Relaxed structures: I41md TaAs(101) on F-43m BAs(111)B

4 cells of TaAs(101) on 8 of BAs(111)B, with [010] along [10-1]; the film is strained by −1.7% and −3.8% in the plane and +2.1% along its normal. The learned potential PET-MAD placed the film on the substrate, for up to three pairs of terminations. DFT then relaxed up to 6 Å on each side of the interface, with the rest of the substrate held and the rest of the film rigid, and the same atoms of each slab alone.

The interface (96 As, 64 B and 32 Ta atoms), relaxed in r2SCAN+rVV10:
192
Lattice="6.7606 0 0 0 11.7097 0 0 0 48" pbc="T T F"
B 1.694 1.057 6.721
B 0.07 3.866 6.72
B 3.316 3.871 6.722
B 5.074 6.912 6.721
B 3.451 9.72 6.72
B 6.696 9.726 6.722
As 3.495 1.893 6.861
As 6.648 1.885 6.863
As 5.074 4.883 6.923
As 1.692 5.016 6.862
As 0.115 7.748 6.861
As 3.268 7.74 6.863
As 1.694 10.738 6.923
As 5.073 10.87 6.862
B 3.39 1.949 9.012
B 6.756 1.949 9.011
B 1.693 4.89 9.01
B 0.009 7.804 9.012
B 3.376 7.804 9.011
B 5.074 10.744 9.01
B 5.074 4.881 9.068
B 1.694 10.736 9.068
As 3.387 0.005 9.717
As 6.76 0.005 9.717
As 1.693 2.931 9.703
As 5.073 2.926 9.717
As 0.007 5.86 9.717
As 3.38 5.86 9.717
As 1.693 8.781 9.717
As 5.073 8.786 9.703
B 0 0 11.774
B 3.38 0 11.774
B 1.69 2.927 11.774
B 5.07 2.927 11.774
B 0 5.855 11.774
B 3.38 5.855 11.774
B 1.69 8.782 11.774
B 5.07 8.782 11.774
As 1.69 0.976 12.464
As 5.07 0.976 12.464
As 0 3.903 12.464
As 3.38 3.903 12.464
As 1.69 6.831 12.464
As 5.07 6.831 12.464
As 0 9.758 12.464
As 3.38 9.758 12.464
B 1.69 0.976 14.534
B 5.07 0.976 14.534
B 0 3.903 14.534
B 3.38 3.903 14.534
B 1.69 6.831 14.534
B 5.07 6.831 14.534
B 0 9.758 14.534
B 3.38 9.758 14.534
As 0 1.952 15.224
As 3.38 1.952 15.224
As 1.69 4.879 15.224
As 5.07 4.879 15.224
As 0 7.807 15.224
As 3.38 7.807 15.224
As 1.69 10.734 15.224
As 5.07 10.734 15.224
B 0 1.952 17.294
B 3.38 1.952 17.294
B 1.69 4.879 17.294
B 5.07 4.879 17.294
B 0 7.807 17.294
B 3.38 7.807 17.294
B 1.69 10.734 17.294
B 5.07 10.734 17.294
As 0 0 17.984
As 3.38 0 17.984
As 1.69 2.927 17.984
As 5.07 2.927 17.984
As 0 5.855 17.984
As 3.38 5.855 17.984
As 1.69 8.782 17.984
As 5.07 8.782 17.984
B 0 0 20.054
B 3.38 0 20.054
B 1.69 2.927 20.054
B 5.07 2.927 20.054
B 0 5.855 20.054
B 3.38 5.855 20.054
B 1.69 8.782 20.054
B 5.07 8.782 20.054
As 1.69 0.976 20.744
As 5.07 0.976 20.744
As 0 3.903 20.744
As 3.38 3.903 20.744
As 1.69 6.831 20.744
As 5.07 6.831 20.744
As 0 9.758 20.744
As 3.38 9.758 20.744
B 1.691 0.98 22.819
B 5.059 0.969 22.815
B 0.026 3.897 22.802
B 3.413 3.896 22.808
B 1.7 6.824 22.814
B 5.067 6.834 22.818
B 3.345 9.75 22.808
B 6.733 9.751 22.802
As 6.752 1.946 23.488
As 3.391 1.959 23.538
As 1.732 4.863 23.487
As 5.111 4.876 23.484
As 0.006 7.8 23.488
As 3.368 7.813 23.538
As 1.647 10.732 23.483
As 5.026 10.717 23.486
B 6.719 1.974 25.549
B 5.157 4.868 25.538
B 0.038 7.829 25.548
B 1.599 10.723 25.537
B 3.416 1.991 25.648
B 1.768 4.859 25.558
B 3.341 7.847 25.647
B 4.989 10.713 25.557
As 3.271 0.009 26.186
As 6.64 0.013 26.181
As 0.116 5.868 26.181
As 3.485 5.865 26.185
As 1.682 2.905 26.284
As 5.075 8.759 26.283
As 5.138 2.976 26.417
As 1.618 8.832 26.417
B 0.977 2.545 28.199
B 5.776 8.402 28.198
As 0.709 5.619 28.587
As 4.101 5.56 28.55
As 2.652 11.415 28.551
As 6.043 11.473 28.587
Ta 5.819 3.573 29.073
Ta 0.934 9.428 29.074
Ta 2.433 3.745 29.285
Ta 4.318 9.599 29.287
Ta 0.923 1.155 29.924
Ta 5.829 7.01 29.924
Ta 4.298 1.144 30
Ta 2.454 6.999 30
As 0.765 3.425 31.147
As 4.219 3.419 31.125
As 2.533 9.273 31.125
As 5.987 9.28 31.147
As 2.557 0.73 31.918
As 5.951 0.71 31.916
As 0.8 6.565 31.916
As 4.195 6.585 31.919
Ta 2.514 4.751 32.55
Ta 5.873 4.758 32.583
Ta 0.878 10.613 32.584
Ta 4.237 10.605 32.55
Ta 4.24 2.053 33.346
Ta 2.512 7.908 33.347
Ta 0.851 2.062 33.353
Ta 5.901 7.917 33.353
As 0.84 4.367 34.513
As 4.22 4.367 34.513
As 2.53 10.222 34.513
As 5.91 10.222 34.513
As 2.531 1.663 35.303
As 5.912 1.663 35.303
As 0.841 7.518 35.303
As 4.222 7.518 35.303
Ta 2.531 5.699 35.922
Ta 5.912 5.699 35.922
Ta 0.841 11.554 35.922
Ta 4.221 11.554 35.922
Ta 0.841 3.009 36.73
Ta 4.221 3.009 36.73
Ta 2.531 8.864 36.73
Ta 5.911 8.864 36.73
As 0.839 5.335 37.828
As 4.22 5.335 37.828
As 2.53 11.19 37.828
As 5.91 11.19 37.828
As 2.533 2.632 38.729
As 5.913 2.632 38.729
As 0.843 8.487 38.729
As 4.223 8.487 38.729
Ta 0.84 0.746 39.334
Ta 4.22 0.746 39.334
Ta 2.53 6.601 39.334
Ta 5.911 6.601 39.334
Ta 0.845 4.146 40.006
Ta 4.225 4.146 40.006
Ta 2.535 10.001 40.006
Ta 5.915 10.001 40.006
As 2.509 0.39 41.343
As 5.889 0.39 41.343
As 0.819 6.245 41.343
As 4.199 6.245 41.343

The strained slab of I41md TaAs(101) alone (32 As and 32 Ta atoms), relaxed in r2SCAN+rVV10:
64
Lattice="6.7606 0 0 0 11.7097 0 0 0 25.92" pbc="T T F"
As 0.839 5.601 6.556
As 4.219 5.601 6.556
As 2.529 11.456 6.556
As 5.909 11.456 6.556
Ta 2.528 3.808 7.32
Ta 5.909 3.809 7.321
Ta 0.839 9.663 7.32
Ta 4.218 9.663 7.32
Ta 0.839 1.109 7.978
Ta 4.219 1.109 7.978
Ta 2.529 6.964 7.978
Ta 5.909 6.964 7.979
As 0.839 3.392 9.168
As 4.219 3.392 9.168
As 2.529 9.247 9.168
As 5.909 9.246 9.168
As 2.529 0.715 9.937
As 5.909 0.715 9.937
As 0.839 6.57 9.937
As 4.219 6.57 9.937
Ta 2.529 4.743 10.579
Ta 5.909 4.743 10.579
Ta 0.838 10.598 10.579
Ta 4.219 10.598 10.579
Ta 0.839 2.057 11.378
Ta 4.219 2.057 11.377
Ta 2.529 7.912 11.378
Ta 5.909 7.912 11.377
As 0.838 4.363 12.535
As 4.218 4.363 12.535
As 2.528 10.218 12.535
As 5.908 10.218 12.535
As 2.529 1.659 13.325
As 5.91 1.659 13.325
As 0.839 7.514 13.325
As 4.22 7.514 13.325
Ta 2.529 5.696 13.944
Ta 5.909 5.696 13.944
Ta 0.839 11.551 13.944
Ta 4.219 11.551 13.944
Ta 0.839 3.006 14.752
Ta 4.219 3.006 14.752
Ta 2.529 8.861 14.752
Ta 5.909 8.861 14.752
As 0.837 5.332 15.851
As 4.218 5.332 15.851
As 2.527 11.187 15.851
As 5.908 11.187 15.851
As 2.531 2.629 16.752
As 5.911 2.629 16.752
As 0.841 8.484 16.752
As 4.221 8.484 16.752
Ta 0.838 0.742 17.357
Ta 4.218 0.742 17.357
Ta 2.528 6.597 17.357
Ta 5.908 6.597 17.357
Ta 0.843 4.143 18.029
Ta 4.223 4.143 18.029
Ta 2.533 9.998 18.029
Ta 5.913 9.998 18.029
As 2.507 0.386 19.365
As 5.887 0.386 19.365
As 0.817 6.241 19.365
As 4.197 6.241 19.365

The interface (96 As, 64 B and 32 Ta atoms), relaxed in r2SCAN+rVV10:
192
Lattice="6.7606 0 0 0 11.7097 0 0 0 50.4" pbc="T T F"
As 5.098 2.957 6.929
As 1.717 8.812 6.929
B 3.592 2.073 8.417
B 6.554 2.083 8.428
B 0.211 7.928 8.417
B 3.174 7.938 8.428
B 5.088 4.651 8.48
B 1.708 10.505 8.48
B 1.708 4.896 8.712
B 5.089 10.751 8.712
As 0.042 0.033 8.94
As 3.377 0.029 8.94
As 1.701 2.927 8.941
As 3.423 5.888 8.94
As 6.758 5.883 8.94
As 5.081 8.782 8.941
As 5.051 2.939 9.574
As 1.671 8.794 9.574
B 0.003 0.014 11.145
B 3.379 0.015 11.144
B 3.383 5.869 11.145
B 6.76 5.87 11.144
B 1.688 2.916 11.162
B 5.068 8.77 11.162
B 5.074 2.915 11.493
B 1.693 8.77 11.493
As 5.07 0.942 11.924
As 1.693 0.97 11.863
As 0.022 3.932 11.921
As 3.355 3.919 11.916
As 1.689 6.797 11.924
As 5.073 6.825 11.863
As 3.402 9.787 11.921
As 6.735 9.773 11.916
B 1.69 0.976 13.978
B 5.07 0.976 13.978
B 0 3.903 13.978
B 3.38 3.903 13.978
B 1.69 6.831 13.978
B 5.07 6.831 13.978
B 0 9.758 13.978
B 3.38 9.758 13.978
As 0 1.952 14.668
As 3.38 1.952 14.668
As 1.69 4.879 14.668
As 5.07 4.879 14.668
As 0 7.807 14.668
As 3.38 7.807 14.668
As 1.69 10.734 14.668
As 5.07 10.734 14.668
B 0 1.952 16.738
B 3.38 1.952 16.738
B 1.69 4.879 16.738
B 5.07 4.879 16.738
B 0 7.807 16.738
B 3.38 7.807 16.738
B 1.69 10.734 16.738
B 5.07 10.734 16.738
As 0 0 17.428
As 3.38 0 17.428
As 1.69 2.927 17.428
As 5.07 2.927 17.428
As 0 5.855 17.428
As 3.38 5.855 17.428
As 1.69 8.782 17.428
As 5.07 8.782 17.428
B 0 0 19.498
B 3.38 0 19.498
B 1.69 2.927 19.498
B 5.07 2.927 19.498
B 0 5.855 19.498
B 3.38 5.855 19.498
B 1.69 8.782 19.498
B 5.07 8.782 19.498
As 1.69 0.976 20.188
As 5.07 0.976 20.188
As 0 3.903 20.188
As 3.38 3.903 20.188
As 1.69 6.831 20.188
As 5.07 6.831 20.188
As 0 9.758 20.188
As 3.38 9.758 20.188
B 1.69 0.976 22.258
B 5.07 0.976 22.258
B 0 3.903 22.258
B 3.38 3.903 22.258
B 1.69 6.831 22.258
B 5.07 6.831 22.258
B 0 9.758 22.258
B 3.38 9.758 22.258
As 0 1.952 22.948
As 3.38 1.952 22.948
As 1.69 4.879 22.948
As 5.07 4.879 22.948
As 0 7.807 22.948
As 3.38 7.807 22.948
As 1.69 10.734 22.948
As 5.07 10.734 22.948
B 3.399 1.946 24.904
B 6.74 7.8 24.904
B 0.032 1.957 25.049
B 3.346 7.812 25.05
B 1.669 4.886 25.09
B 5.04 4.892 25.066
B 1.71 10.741 25.09
B 5.099 10.747 25.066
As 3.43 0.056 25.739
As 1.763 2.899 25.729
As 5.057 2.903 25.653
As 6.708 5.911 25.739
As 1.615 8.754 25.73
As 5.082 8.759 25.652
As 0.038 0.026 25.769
As 3.341 5.881 25.769
B 4.436 2.527 27.546
B 5.702 8.382 27.545
B 2.527 2.47 27.632
B 0.85 8.326 27.633
B 3.535 0.89 27.66
B 6.602 6.745 27.66
B 0.11 0.119 27.849
B 3.267 5.973 27.849
As 3.49 4.025 28.502
As 6.646 9.88 28.502
As 1.835 0.903 28.794
As 5.311 1.097 28.769
As 1.541 6.759 28.795
As 4.825 6.953 28.77
As 0.727 3.61 30.75
As 4.051 3.519 30.806
As 6.077 9.376 30.805
As 2.64 9.469 30.75
Ta 2.281 1.624 31.338
Ta 5.816 1.702 31.344
Ta 1.087 7.481 31.339
Ta 4.31 7.561 31.344
Ta 5.836 4.927 32.153
Ta 2.427 4.953 32.173
Ta 0.938 10.808 32.176
Ta 4.291 10.782 32.154
As 4.136 1.394 33.243
As 5.991 7.249 33.242
As 0.757 1.399 33.308
As 2.61 7.254 33.308
As 0.799 4.547 34.101
As 4.185 4.561 34.097
As 2.568 10.401 34.102
As 5.942 10.415 34.099
Ta 2.499 2.728 34.736
Ta 5.859 2.731 34.724
Ta 0.867 8.583 34.736
Ta 4.268 8.585 34.724
Ta 0.854 0.048 35.521
Ta 4.23 0.059 35.509
Ta 2.513 5.903 35.52
Ta 5.897 5.914 35.509
As 0.837 2.356 36.676
As 4.218 2.356 36.676
As 2.528 8.21 36.676
As 5.908 8.21 36.676
As 0.839 5.506 37.466
As 4.219 5.506 37.466
As 2.529 11.361 37.466
As 5.909 11.361 37.466
Ta 2.529 3.688 38.085
Ta 5.909 3.688 38.085
Ta 0.839 9.543 38.085
Ta 4.219 9.543 38.085
Ta 0.838 0.998 38.893
Ta 4.219 0.998 38.893
Ta 2.528 6.853 38.893
Ta 5.909 6.853 38.893
As 0.837 3.324 39.991
As 4.217 3.324 39.991
As 2.527 9.179 39.991
As 5.907 9.179 39.991
As 2.53 0.621 40.892
As 5.911 0.621 40.892
As 0.84 6.476 40.892
As 4.221 6.476 40.892
Ta 2.528 4.589 41.497
Ta 5.908 4.589 41.497
Ta 0.838 10.444 41.497
Ta 4.218 10.444 41.497
Ta 0.842 2.135 42.17
Ta 4.223 2.135 42.17
Ta 2.533 7.99 42.17
Ta 5.913 7.99 42.17
As 0.816 4.233 43.506
As 4.196 4.233 43.506
As 2.506 10.088 43.506
As 5.887 10.088 43.506

The interface (96 As, 64 B and 32 Ta atoms), relaxed in r2SCAN+rVV10:
192
Lattice="6.7606 0 0 0 11.7097 0 0 0 48" pbc="T T F"
B 1.694 1.057 6.97
B 0.07 3.866 6.969
B 3.316 3.871 6.971
B 5.074 6.912 6.97
B 3.451 9.72 6.969
B 6.696 9.726 6.971
As 3.495 1.893 7.11
As 6.648 1.885 7.112
As 1.692 5.016 7.111
As 0.115 7.748 7.11
As 3.268 7.74 7.112
As 5.073 10.87 7.111
As 5.074 4.883 7.171
As 1.694 10.738 7.171
B 3.39 1.949 9.261
B 6.756 1.949 9.26
B 1.693 4.89 9.259
B 5.074 4.881 9.317
B 0.009 7.804 9.261
B 3.376 7.804 9.26
B 1.694 10.736 9.317
B 5.074 10.744 9.259
As 3.387 0.005 9.966
As 6.76 0.005 9.966
As 1.693 2.931 9.952
As 5.073 2.926 9.966
As 0.007 5.86 9.966
As 3.38 5.86 9.966
As 1.693 8.781 9.966
As 5.073 8.786 9.952
B 0 0 12.023
B 3.38 0 12.023
B 1.69 2.927 12.023
B 5.07 2.927 12.023
B 0 5.855 12.023
B 3.38 5.855 12.023
B 1.69 8.782 12.023
B 5.07 8.782 12.023
As 1.69 0.976 12.713
As 5.07 0.976 12.713
As 0 3.903 12.713
As 3.38 3.903 12.713
As 1.69 6.831 12.713
As 5.07 6.831 12.713
As 0 9.758 12.713
As 3.38 9.758 12.713
B 1.69 0.976 14.783
B 5.07 0.976 14.783
B 0 3.903 14.783
B 3.38 3.903 14.783
B 1.69 6.831 14.783
B 5.07 6.831 14.783
B 0 9.758 14.783
B 3.38 9.758 14.783
As 0 1.952 15.473
As 3.38 1.952 15.473
As 1.69 4.879 15.473
As 5.07 4.879 15.473
As 0 7.807 15.473
As 3.38 7.807 15.473
As 1.69 10.734 15.473
As 5.07 10.734 15.473
B 0 1.952 17.543
B 3.38 1.952 17.543
B 1.69 4.879 17.543
B 5.07 4.879 17.543
B 0 7.807 17.543
B 3.38 7.807 17.543
B 1.69 10.734 17.543
B 5.07 10.734 17.543
As 0 0 18.233
As 3.38 0 18.233
As 1.69 2.927 18.233
As 5.07 2.927 18.233
As 0 5.855 18.233
As 3.38 5.855 18.233
As 1.69 8.782 18.233
As 5.07 8.782 18.233
B 0 0 20.303
B 3.38 0 20.303
B 1.69 2.927 20.303
B 5.07 2.927 20.303
B 0 5.855 20.303
B 3.38 5.855 20.303
B 1.69 8.782 20.303
B 5.07 8.782 20.303
As 1.69 0.976 20.993
As 5.07 0.976 20.993
As 0 3.903 20.993
As 3.38 3.903 20.993
As 1.69 6.831 20.993
As 5.07 6.831 20.993
As 0 9.758 20.993
As 3.38 9.758 20.993
B 1.696 0.971 23.058
B 5.069 0.962 23.055
B 3.366 3.893 23.065
B 6.738 3.897 23.067
B 1.69 6.817 23.055
B 5.063 6.826 23.058
B 3.393 9.748 23.065
B 0.021 9.752 23.067
As 3.387 1.941 23.747
As 6.748 1.94 23.724
As 0.01 7.794 23.724
As 3.371 7.796 23.747
As 1.67 4.866 23.763
As 5.038 4.877 23.764
As 1.721 10.731 23.764
As 5.089 10.721 23.762
B 3.423 1.95 25.813
B 6.735 1.943 25.765
B 0.023 7.798 25.765
B 3.335 7.805 25.813
B 1.668 4.847 25.864
B 5.038 4.831 25.857
B 1.72 10.685 25.857
B 5.09 10.702 25.864
As 6.718 5.845 26.445
As 0.041 11.699 26.445
As 3.424 0.007 26.503
As 1.678 2.87 26.465
As 3.333 5.862 26.503
As 5.08 8.725 26.465
As 5.082 2.904 26.609
As 1.676 8.759 26.608
B 1.464 2.501 28.426
B 5.292 8.356 28.426
As 0.689 0.654 28.815
As 6.065 6.509 28.815
As 4.143 0.623 28.924
As 2.61 6.479 28.924
As 4.191 3.88 29.614
As 2.563 9.735 29.613
As 0.851 3.893 29.75
As 5.903 9.748 29.751
Ta 5.896 2.031 30.333
Ta 0.857 7.886 30.333
Ta 2.566 2.029 30.401
Ta 4.188 7.884 30.401
Ta 2.578 5.214 31.136
Ta 5.853 5.252 31.081
Ta 0.9 11.107 31.081
Ta 4.175 11.069 31.136
As 0.83 1.655 32.302
As 4.244 1.663 32.308
As 2.51 7.518 32.308
As 5.923 7.51 32.302
As 0.831 4.827 33.063
As 4.228 4.817 33.1
As 2.525 10.672 33.101
As 5.922 10.681 33.063
Ta 2.526 3.005 33.722
Ta 5.911 3.003 33.734
Ta 0.842 8.858 33.734
Ta 4.227 8.859 33.722
Ta 0.842 0.314 34.521
Ta 4.222 0.314 34.521
Ta 2.532 6.168 34.521
Ta 5.912 6.168 34.521
As 0.84 2.608 35.67
As 4.221 2.608 35.67
As 2.531 8.463 35.67
As 5.911 8.463 35.67
As 0.842 5.844 36.475
As 4.222 5.844 36.475
As 2.532 11.698 36.475
As 5.912 11.698 36.475
Ta 2.532 3.988 37.022
Ta 5.913 3.988 37.022
Ta 0.842 9.843 37.022
Ta 4.222 9.843 37.022
Ta 0.842 1.301 37.943
Ta 4.222 1.301 37.943
Ta 2.532 7.155 37.943
Ta 5.912 7.155 37.943
As 0.842 3.688 38.886
As 4.222 3.688 38.886
As 2.532 9.543 38.886
As 5.912 9.543 38.886
As 2.532 0.953 40.018
As 5.912 0.953 40.018
As 0.842 6.808 40.018
As 4.222 6.808 40.018
Ta 2.532 4.819 40.431
Ta 5.912 4.819 40.431
Ta 0.842 10.674 40.431
Ta 4.222 10.674 40.431
Ta 0.84 2.664 41.098
Ta 4.221 2.664 41.098
Ta 2.53 8.519 41.098
Ta 5.911 8.519 41.098

The strained slab of I41md TaAs(101) alone (32 As and 32 Ta atoms), relaxed in r2SCAN+rVV10:
64
Lattice="6.7606 0 0 0 11.7097 0 0 0 25.6" pbc="T T F"
As 0.836 0.486 6.719
As 4.216 0.487 6.719
As 2.526 6.341 6.719
As 5.906 6.341 6.719
As 0.836 3.775 7.456
As 4.217 3.775 7.456
As 2.527 9.63 7.456
As 5.907 9.63 7.456
Ta 2.526 1.907 8.159
Ta 5.907 1.907 8.159
Ta 0.836 7.761 8.159
Ta 4.216 7.761 8.159
Ta 2.526 5.108 8.929
Ta 5.907 5.108 8.929
Ta 0.836 10.963 8.929
Ta 4.217 10.963 8.929
As 0.836 1.539 10.105
As 4.216 1.539 10.105
As 2.526 7.394 10.105
As 5.907 7.394 10.105
As 0.836 4.7 10.906
As 4.217 4.7 10.906
As 2.527 10.554 10.906
As 5.907 10.554 10.906
Ta 2.526 2.884 11.549
Ta 5.907 2.884 11.549
Ta 0.836 8.739 11.549
Ta 4.216 8.739 11.549
Ta 0.837 0.191 12.342
Ta 4.217 0.191 12.342
Ta 2.527 6.046 12.342
Ta 5.907 6.046 12.342
As 0.835 2.485 13.491
As 4.216 2.485 13.491
As 2.525 8.34 13.491
As 5.906 8.34 13.491
As 0.837 5.721 14.295
As 4.217 5.721 14.295
As 2.527 11.576 14.295
As 5.907 11.576 14.295
Ta 2.527 3.865 14.842
Ta 5.907 3.865 14.842
Ta 0.837 9.72 14.842
Ta 4.217 9.72 14.842
Ta 0.836 1.178 15.764
Ta 4.217 1.178 15.764
Ta 2.526 7.033 15.764
Ta 5.907 7.033 15.764
As 0.837 3.565 16.707
As 4.217 3.565 16.707
As 2.527 9.42 16.707
As 5.907 9.42 16.707
As 2.527 0.83 17.839
As 5.907 0.83 17.839
As 0.837 6.685 17.839
As 4.217 6.685 17.839
Ta 2.526 4.696 18.251
Ta 5.907 4.696 18.251
Ta 0.836 10.551 18.251
Ta 4.217 10.551 18.251
Ta 0.835 2.542 18.918
Ta 4.215 2.542 18.918
Ta 2.525 8.396 18.918
Ta 5.906 8.396 18.918
